Relaxed structures: amorphous Al62Zr21La17 oxide

A learned potential made each cell by melting and quenching, and DFT then relaxed it at 0 K.

A cell of the glass, with its volume free (Al24La6O61Zr8), relaxed in r2SCAN+rVV10:
99
Lattice="10.7498 0 0 0 10.7498 0 0 0 10.7498" pbc="T T T"
O 9.412 2.976 0.127
O 6.378 1.083 0.222
O 7.114 3.91 0.242
Al 3.502 8.501 0.233
O 9.576 5.857 0.286
La 2.904 3.29 0.411
O 0.604 7.847 0.353
O 4.235 6.942 0.493
Al 0.783 6.075 0.746
O 1.144 1.6 0.894
Al 5.928 7.027 0.941
Al 1.368 10.617 0.888
Al 9.471 4.321 1.183
O 6.451 8.643 1.411
O 2.707 9.548 1.387
Zr 5.457 10.492 1.511
O 0.378 4.53 1.693
La 8.707 9.355 1.741
Al 6.612 4.213 1.868
O 0.137 10.067 2.001
O 6.52 5.928 2.135
O 5.154 3.368 2.155
O 1.697 6.429 2.369
O 7.093 0.267 2.559
O 8.335 4.033 2.603
Zr 0.981 8.299 2.673
O 9.902 7.6 2.872
O 3.901 1.035 3.004
O 2.52 3.482 3.012
Al 1.317 4.825 3.285
O 4.806 9.299 3.315
Al 4.118 2.796 3.405
La 8.101 6.4 3.944
Al 3.529 10.306 3.91
O 7.729 8.759 3.959
O 1.927 9.597 3.999
O 9.317 1.606 4.058
Al 9.075 3.331 4.153
O 10.741 3.894 4.155
Al 6.018 8.616 4.404
Zr 7.647 0.429 4.492
La 1.12 1.858 4.493
O 1.866 5.54 4.912
O 5.914 6.953 4.894
O 4.427 3.312 5.032
O 6.734 1.915 5.298
O 8.241 4.318 5.331
O 0.367 8.23 5.649
O 6.147 9.957 5.554
O 8.963 10.287 5.728
O 3.41 10.674 5.66
La 4.23 5.704 5.847
Al 1.781 9.367 5.842
O 2.987 7.889 5.962
O 0.795 0.178 6.111
O 9.346 6.551 6.056
Al 5.549 2.732 6.268
Zr 0.98 6.392 6.432
O 1.836 2.624 6.598
Al 4.929 10.571 6.571
Al 9.962 0.568 6.742
Zr 9.313 8.523 6.671
Al 8.974 4.953 6.778
O 9.796 2.258 6.915
O 5.686 4.237 7.168
O 10.678 4.768 7.276
O 4.99 1.393 7.374
Al 0.445 3.124 7.526
Al 3.256 8.074 7.74
O 1.792 9.198 7.714
O 2.465 6.15 7.783
O 7.681 8.01 7.8
O 4.481 9.447 7.823
La 2.448 0.834 8.12
O 9.662 10.173 8.052
O 8.169 5.266 8.318
O 4.712 7.002 8.299
O 10.437 7.626 8.413
O 6.743 10.514 8.711
Zr 6.027 8.506 8.913
O 6.867 2.538 8.961
O 0.808 2.404 9.102
Zr 6.286 4.555 9.077
Al 5.636 1.212 9.212
Al 8.42 10.288 9.25
Al 0.949 8.633 9.364
Al 3.34 6.101 9.525
Zr 8.805 6.868 9.489
O 2.661 7.934 9.549
O 4.404 4.646 9.729
O 3.953 1.555 9.824
O 1.008 10.34 9.947
O 6.715 6.674 10.088
O 8.362 8.781 10.168
O 9.009 0.769 10.329
Al 10.588 1.734 10.415
O 1.973 5.345 10.42
Al 7.762 2.231 10.522
O 4.853 9.514 10.469

A cell of the glass, with its volume free (Al23La7O61Zr8), relaxed in r2SCAN+rVV10:
99
Lattice="10.7375 0 0 0 10.7375 0 0 0 10.7375" pbc="T T T"
O 9.38 4.031 0.137
Al 6.868 9.038 0.185
La 5.35 5.947 0.285
Al 2.003 6.829 0.297
O 1.086 1.923 0.567
O 5.21 9.522 0.694
Al 2.751 1.634 0.812
La 9.39 6.529 0.81
O 2.701 10.598 0.788
La 6.136 1.589 1.135
O 7.161 7.572 1.133
O 0.837 5.748 1.162
Zr 10.016 2.49 1.308
O 6.122 4.098 1.399
Al 3.42 9.08 1.391
O 1.993 7.986 1.788
O 10.166 8.627 1.927
O 3.838 2.282 1.965
O 7.4 9.984 2.042
O 8.111 2.391 2.176
O 4.832 6.903 2.395
O 10.288 0.657 2.523
Al 1.193 4.971 2.693
O 0.321 3.454 2.824
O 8.643 5.46 2.822
Zr 5.995 8.515 2.832
O 4.057 9.427 2.984
Zr 7.226 3.984 3.056
O 2.916 4.739 3.14
Al 0.743 7.918 3.066
Zr 9.146 9.952 3.207
Al 4.151 3.224 3.446
O 5.818 2.322 3.644
Al 4.055 5.995 3.691
O 0.434 6.234 3.694
O 5.321 4.754 3.98
O 7.385 7.639 4.179
O 1.671 8.922 4.243
La 0.776 1.837 4.447
O 9.981 8.261 4.415
Al 3.495 8.95 4.629
Zr 9.231 6.22 4.698
O 3.299 2.337 4.752
O 5.448 9.263 4.843
O 3.649 7.166 4.914
O 7.626 4.699 5.041
O 7.896 10.219 4.96
O 10.356 10.679 5.147
O 8.956 2.108 5.412
Al 0.396 9.157 5.424
La 5.254 0.971 5.495
Al 7.007 8.776 5.477
Al 5.92 4.74 5.782
O 9.873 4.726 6.009
O 3.187 10.135 5.954
Al 8.833 0.499 6.112
O 1.255 3.235 6.13
O 4.182 4.427 6.119
Al 8.492 3.547 6.269
Al 3.017 3.154 6.449
O 6.048 6.236 6.748
O 8.925 7.178 6.703
O 6.672 3.478 6.873
O 1.195 6.304 6.856
Al 0.655 4.611 7.104
O 0.826 8.908 7.088
O 7.09 0.741 7.231
La 3.536 6.315 7.224
O 6.81 8.856 7.201
O 3.945 1.906 7.302
Al 2.41 9.634 7.452
O 9.536 0.153 7.712
O 9.012 3.061 8.032
O 2.325 4.151 8.038
Zr 7.372 7.042 8.054
Zr 10.632 7.29 8.133
O 3.474 8.431 8.148
Al 6.474 10.199 8.255
Al 6.378 3.699 8.606
O 10.476 5.245 8.589
O 2.128 0.08 8.716
Al 3.587 1.049 8.746
O 4.85 10.517 8.893
Zr 8.512 1.257 8.953
O 4.894 4.497 9.036
O 7.503 5.105 9.054
Al 9.128 4.352 9.203
O 8.915 7.497 9.362
Al 3.261 3.999 9.499
O 6.015 7.973 9.487
O 6.777 2.335 9.648
Al 4.426 8.863 9.582
O 7.412 10.254 9.762
O 0.846 7.704 9.902
O 3.496 2.27 10.034
O 3.011 5.386 10.536
O 9.513 1.006 10.627
O 3.507 7.897 10.717
La 0.556 10.201 10.712

A cell of the glass, with its volume free (Al24La6O61Zr8), relaxed in r2SCAN+rVV10:
99
Lattice="10.6794 0 0 0 10.6794 0 0 0 10.6794" pbc="T T T"
Al 8.748 1.498 0.04
O 9.541 3.116 0.011
Al 1.098 7.065 0.121
O 7.988 5.411 0.248
O 0.316 8.577 0.453
O 2.765 10.023 0.503
Al 4.228 0.5 0.57
Zr 8.926 7.381 0.725
Al 3.512 6.083 0.85
Zr 2.45 2.75 0.962
O 6.054 3.905 1.116
Al 6.395 5.74 1.056
O 5.341 9.857 1.13
O 9.352 0.461 1.24
Al 8.928 4.24 1.217
O 6.964 7.473 1.34
O 3.539 4.429 1.448
O 1.741 6.363 1.608
O 4.058 7.592 1.669
O 9.786 5.581 2.007
O 3.573 1.27 2.086
O 8.272 3.242 2.451
O 1.168 3.507 2.475
Al 0.743 5.219 2.466
O 9.105 8.525 2.493
Al 4.923 4.149 2.581
Zr 5.715 8.609 2.619
Al 8.887 10.296 2.627
O 5.898 5.643 2.783
O 7.268 0.284 3.011
Al 7.311 2.019 3.215
O 5.719 2.785 3.475
La 2.131 8.117 3.473
Al 3.428 0.442 3.712
O 4.172 9.406 3.706
O 1.755 10.421 3.703
O 3.793 4.318 4.057
O 1.14 5.673 4.102
O 7.141 8.547 4.304
O 9.581 10.235 4.273
Al 9.034 8.345 4.362
O 2.886 2.019 4.516
La 7.441 4.684 4.501
Zr 1.543 3.502 4.64
O 0.042 7.882 4.824
Al 0.516 0.089 4.909
O 7.94 2.252 4.884
Al 4.563 2.547 4.868
O 8.639 6.572 4.997
O 4.802 0.748 5.118
O 0.384 1.842 5.214
O 10.13 4.316 5.277
Al 10.458 6.11 5.271
O 5.904 6.291 5.384
O 3.162 7.404 5.501
La 7.135 0.033 5.625
Zr 4.067 5.589 5.703
Al 7.07 7.529 5.907
O 5.262 3.647 6.075
O 1.136 9.737 6.219
Zr 9.497 2.639 6.342
O 2.32 4.367 6.262
O 8.73 8.641 6.434
Al 10.595 8.458 6.729
La 3.66 9.342 6.714
O 9.105 0.742 6.829
O 6.1 8.844 6.777
O 7.919 3.882 6.989
O 0.078 6.606 7.031
Al 6.319 3.257 7.398
O 6.23 1.541 7.607
O 6.99 6.599 7.716
O 4.07 5.8 7.752
O 10.542 3.391 8.042
Al 9.211 10.435 8.234
La 1.792 5.261 8.281
Al 7.016 8.348 8.414
O 10.502 9.272 8.394
La 8.896 5.515 8.531
O 7.543 10.064 8.71
Al 5.466 6.047 8.778
O 2.547 9.183 8.798
O 5.998 4.147 8.911
Al 6.293 0.57 9.032
O 5.414 7.931 9.061
O 9.82 0.967 9.381
O 4.79 10.536 9.517
Al 0.248 2.627 9.607
O 8.305 7.786 9.586
Zr 1.073 10.083 9.949
O 1.571 3.837 10.132
O 10.532 6.165 10.055
O 2.694 6.886 10.086
O 7.016 1.709 10.252
Al 5.769 3.079 10.343
Zr 4.043 8.648 10.308
O 1.374 1.416 10.372
O 4.256 2.194 10.538
O 5.063 5.972 10.553

A cell of the glass, with its volume free (Al23La7O61Zr8), relaxed in r2SCAN+rVV10:
99
Lattice="10.8089 0 0 0 10.8089 0 0 0 10.8089" pbc="T T T"
Al 0.409 2.489 0.118
O 8.147 6.674 0.058
O 3.939 6.974 0.089
O 9.756 1.347 0.298
Zr 3.647 4.884 0.28
O 4.126 2.962 0.494
O 10.744 9.504 0.496
Al 2.859 0.566 0.568
O 5.815 4.931 0.564
O 2.719 9.601 0.555
O 7.811 10.025 0.785
O 6.766 2.141 0.853
O 10.526 3.888 0.875
Zr 6.28 6.893 0.85
O 1.664 1.699 1.067
Al 9.449 10.554 1.063
O 5.209 8.67 1.514
Al 1.314 8.969 1.472
O 4.233 0.77 1.723
Al 6.547 3.716 1.661
O 1.139 7.255 1.841
O 3.112 4.669 2.204
Al 9.772 3.959 2.426
O 8.024 4.015 2.508
Zr 3.628 2.672 2.625
O 9.461 0.113 2.789
O 6.115 6.441 2.762
Zr 5.676 10.198 2.792
O 10.043 5.615 2.888
O 5.531 3.288 3.08
O 1.166 9.585 3.134
Al 0.248 6.946 3.361
O 10.56 2.821 3.483
O 6.488 0.924 3.778
La 3.825 6.489 3.796
Al 10.307 9.701 3.773
O 9.765 8.062 3.875
Al 9.718 1.401 4.079
O 2.558 2.093 4.146
La 7.92 6.133 4.139
O 6.546 9.054 4.323
O 4.298 10.301 4.29
Al 6.693 2.682 4.413
O 1.149 6.504 4.807
O 8.391 2.203 4.852
O 10.508 0.117 5.031
O 3.49 4.711 4.966
La 1.291 3.979 5.107
La 2.102 10.737 5.119
O 7.163 4.26 5.283
O 5.405 6.6 5.473
Zr 5.732 0.226 5.677
O 5.598 2.201 5.794
O 9.555 5.227 5.806
Al 6.224 8.077 5.767
Al 8.794 3.552 6.01
O 10.469 2.822 6.392
O 7.771 7.773 6.582
O 7.647 10.746 6.646
La 4.967 4.448 6.714
Zr 10.701 6.593 6.725
O 2.328 9.032 6.758
O 5.399 9.156 6.8
O 10.28 8.68 6.933
O 4.072 0.39 7.119
Al 8.624 9.286 7.061
O 1.12 5.213 7.349
O 1.489 0.799 7.456
O 8.031 2.872 7.499
Al 3.849 9.427 7.48
O 2.917 3.147 7.557
Al 8.167 1.14 7.834
Al 0.131 1.886 7.764
Al 3.004 1.48 8.01
O 9.791 0.643 8.184
O 6.781 5.43 8.224
O 9.626 6.44 8.526
Al 2.001 4.303 8.57
O 3.526 5.494 8.663
La 0.696 9.566 8.695
O 5.651 2.987 8.849
Al 7.222 3.835 8.772
Zr 7.765 7.054 8.828
O 8.273 9.162 8.811
O 3.659 8.666 9.028
O 0.711 2.803 9.169
Al 2.977 7.045 9.291
O 7.391 0.917 9.439
O 1.275 7.416 9.384
O 3.281 1.04 9.695
O 6.204 8.129 9.933
Al 7.078 9.832 10.009
O 8.311 3.638 10.071
O 5.369 10.399 10.232
Zr 5.302 1.637 10.252
O 1.814 4.774 10.306
Al 8.22 2.03 10.652
Al 4.418 8.885 10.679
La 10.574 6.068 10.8

A cell of the glass, with its volume free (Al24La6O61Zr8), relaxed in r2SCAN+rVV10:
99
Lattice="10.8745 0 0 0 10.8745 0 0 0 10.8745" pbc="T T T"
O 2.96 8.529 0.022
O 6.862 10.08 0.041
O 0.502 6.389 0.229
Al 0.043 0.998 0.301
O 4.384 0.351 0.544
O 3.019 2.799 0.468
Al 8.201 0.114 0.798
O 3.318 6.022 0.889
Al 2.888 1.118 0.952
O 6.186 4.452 1.267
Zr 9.825 7.224 1.252
O 7.441 1.577 1.37
La 1.231 4.217 1.392
O 0.408 8.896 1.522
Zr 7.843 3.565 1.591
Zr 2.2 7.697 1.569
O 10.51 0.807 2.04
O 8.743 5.729 2.071
O 8.449 10.112 2.308
La 5.504 6.238 2.376
La 5.686 10.626 2.371
O 2.428 1.106 2.621
O 0.952 6.307 2.615
Al 10.207 9.836 2.62
O 6.432 8.366 2.659
O 9.956 3.525 2.783
O 3.662 8.011 2.903
O 9.554 8.088 3.104
Al 10.111 1.889 3.418
O 2.203 3.739 3.587
Al 7.891 8.415 3.593
O 7.486 3.952 3.772
O 5.675 1.601 4.031
Al 2.119 2.027 4.03
O 4.898 4.531 4.075
Zr 8.977 5.25 4.067
Al 1.22 6.748 4.249
O 4.207 10.306 4.294
O 10.403 10.346 4.327
O 1.575 8.496 4.441
Al 3.371 8.799 4.436
Al 6.055 3.261 4.493
O 7.663 6.771 4.519
O 8.85 1.566 4.633
O 0.493 1.993 4.718
Al 3.295 4.525 4.671
O 2.784 6.214 4.832
O 10.62 6.267 5.013
O 7.704 9.493 5.029
Al 8.873 10.768 5.217
Al 4.66 0.859 5.252
O 3.216 1.955 5.458
Al 0.701 9.681 5.452
O 9.286 4.172 6.023
O 5.903 3.089 6.227
O 3.879 8.371 6.171
O 1.989 10.472 6.229
Zr 10.052 2.275 6.387
O 3.168 4.367 6.49
Al 10.51 7.16 6.496
O 10.452 8.875 6.512
La 6.783 7.747 6.574
O 4.875 0.116 6.832
O 9.345 0.401 6.864
Zr 3.35 6.456 6.888
Al 2.719 2.721 7.018
Al 3.435 9.973 7.017
O 5.309 5.993 7.121
O 1.244 6.783 7.14
O 8.969 6.796 7.241
O 1.014 2.655 7.488
Al 9.074 5.054 7.578
Zr 5.65 3.979 7.921
O 9.519 2.789 8.346
O 7.558 4.633 8.325
O 3.792 2.554 8.431
O 10.512 5.121 8.603
O 7.105 8.887 8.563
La 9.484 9.546 8.642
O 3.282 10.06 8.725
O 3.159 6.794 8.896
Al 0.288 3.445 9.029
O 6.572 2.377 9.06
Zr 1.133 6.491 9.204
La 5.367 0.378 9.299
Al 8.092 3.198 9.312
O 0.712 8.617 9.284
O 1.821 4.436 9.526
O 4.615 4.754 9.618
Al 3.338 3.579 9.845
Al 2.073 9.62 9.901
Al 4.264 6.39 10.272
Al 6.98 8.391 10.306
O 9.509 0.202 10.477
O 0.297 2.611 10.607
O 5.699 7.284 10.674
O 8.67 7.972 10.68
O 1.614 0.229 10.822
O 8.74 3.797 10.76

A cell of the glass, with its volume free (Al23La7O61Zr8), relaxed in r2SCAN+rVV10:
99
Lattice="10.7326 0 0 0 10.7326 0 0 0 10.7326" pbc="T T T"
Al 4.971 6.599 0.051
O 4.243 8.205 0.218
O 6.951 0.721 0.266
La 9.794 3.946 0.268
O 10.728 9.386 0.445
Zr 3.213 1.693 0.521
O 3.98 5.279 0.542
Al 7.896 7.483 0.61
O 9.186 6.326 0.72
Zr 0.137 0.657 0.859
O 1.13 6.777 0.876
Al 6.838 2.397 1.1
O 5.063 2.63 1.098
O 6.37 6.692 1.22
O 7.981 8.891 1.618
O 8.139 3.384 1.736
O 2.32 0.331 1.789
Al 4.281 4.096 1.777
Al 7.267 10.519 1.77
O 2.732 3.193 1.919
Al 10.473 6.393 1.906
La 2.302 8.524 1.857
O 0.133 2.29 2.019
O 9.095 0.24 2.134
O 0.015 4.815 2.543
O 6.889 1.404 2.71
Al 9.45 9.282 2.745
Al 5.948 6.291 2.983
O 9.869 7.526 3.022
O 5.817 9.943 3.035
O 5.29 4.659 3.094
O 0.438 9.738 3.254
Zr 1.241 3.485 3.407
Al 2.804 0.636 3.493
La 8.952 2.221 3.584
O 4.633 7.312 3.625
Al 5.847 0.746 3.904
O 4.286 1.485 3.887
O 1.75 7.413 3.923
O 3.141 9.694 3.928
Al 4.775 8.971 4.084
O 7.294 6.425 4.159
O 8.39 9.102 4.246
O 1.575 1.536 4.277
O 2.741 4.479 4.294
Al 9.065 7.355 4.575
O 10.693 3.112 5.109
Zr 1.227 9.125 5.055
O 7.458 3.405 5.25
Al 7.777 5.139 5.298
Zr 2.683 6.238 5.292
La 4.586 3.351 5.374
O 9.404 5.787 5.377
O 9.651 0.587 5.591
O 6.485 0.969 5.566
O 5.188 9.264 5.746
Al 0.525 1.454 5.8
O 10.177 8.42 5.788
Al 8.932 9.731 5.795
O 4.344 5.6 6.349
O 1.607 0 6.356
O 2.433 8.041 6.435
Al 7.315 2.193 6.678
O 1.637 5.456 6.738
O 2.914 2.731 6.89
O 7.168 5.57 6.878
O 7.596 9.25 6.875
Al 5.877 10.468 6.856
La 5.751 7.342 7.046
La 10.399 4.468 7.174
O 0.478 1.859 7.616
O 8.718 2.574 7.649
O 5.994 3.06 7.584
O 4.555 0.644 7.655
Zr 2.534 1.054 8.018
O 7.061 0.637 8.059
Al 2.082 8.181 8.138
Al 9.728 1.343 8.474
La 3.232 4.593 8.455
Al 7.656 9.681 8.631
O 9.456 10.273 8.61
Zr 7.06 4.57 8.687
O 5.806 9.213 8.679
O 2.835 9.616 8.77
O 0.462 7.808 8.915
O 8.905 4.964 9.03
O 2.787 6.852 9.071
O 5.71 6.058 9.222
Zr 5.689 1.566 9.338
O 3.769 2.487 9.405
O 0.982 4.785 9.455
Al 10.006 8.895 9.649
O 8.265 8.349 9.745
Al 4.339 9.435 9.702
Al 1.243 6.451 9.896
O 1.654 1.119 10.066
O 6.855 3.137 10.106
O 9.804 1.674 10.21
O 4.468 0.251 10.497
